Relaxed crystal structures

Hf2B3 (Cmcm), relaxed in r2SCAN:
{"group": "Cmcm", "cell": {"a": 3.479, "b": 20.104, "c": 3.168}, "sites": [["Hf", "4c", 0, 0.0678, 0.25], ["Hf", "4c", 0, 0.7976, 0.25], ["B", "4c", 0, 0.3868, 0.25], ["B", "4c", 0, 0.4774, 0.25], ["B", "4c", 0, 0.6601, 0.25]]}

ZrBi (Cmcm), relaxed in r2SCAN:
{"group": "Cmcm", "cell": {"a": 3.883, "b": 10.844, "c": 14.461}, "sites": [["Zr", "4c", 0, 0.1122, 0.25], ["Zr", "8f", 0, 0.4287, 0.109], ["Bi", "4c", 0, 0.8261, 0.25], ["Bi", "8f", 0, 0.141, 0.0499]]}

Ni2Ga3 (P-3m1), relaxed in r2SCAN:
{"group": "P-3m1", "cell": {"a": 4.023, "c": 4.846}, "sites": [["Ni", "2d", "1/3", "2/3", 0.142], ["Ga", "1a", 0, 0, 0], ["Ga", "2d", "1/3", "2/3", 0.6406]]}

NiGa (Pm-3m), relaxed in revTPSS:
{"group": "Pm-3m", "cell": {"a": 2.868}, "sites": [["Ni", "1a", 0, 0, 0], ["Ga", "1b", 0.5, 0.5, 0.5]]}

MoPt4 (I4/m), relaxed in r2SCAN:
{"group": "I4/m", "cell": {"a": 6.239, "c": 3.903}, "sites": [["Mo", "2a", 0, 0, 0], ["Pt", "8h", 0.2052, 0.3973, 0]]}

MoPt4 (Immm), relaxed in r2SCAN:
{"group": "Immm", "cell": {"a": 2.754, "b": 3.965, "c": 13.935}, "sites": [["Mo", "2a", 0, 0, 0], ["Pt", "4i", 0, 0, 0.1979], ["Pt", "4i", 0, 0, 0.4037]]}

V8Ru (I4/mmm), relaxed in r2SCAN:
{"group": "I4/mmm", "cell": {"a": 8.951, "c": 2.962}, "sites": [["V", "8h", 0.3329, 0.3329, 0], ["V", "8i", 0.3349, 0, 0], ["Ru", "2a", 0, 0, 0]]}

V8Ru (R-3), relaxed in r2SCAN:
{"group": "R-3", "cell": {"a": 7.308, "c": 7.704}, "sites": [["Ru", "3a", 0, 0, 0], ["V", "6c", 0, 0, 0.3333], ["V", "18f", 0.3308, -0.0033, 0.1093]]}
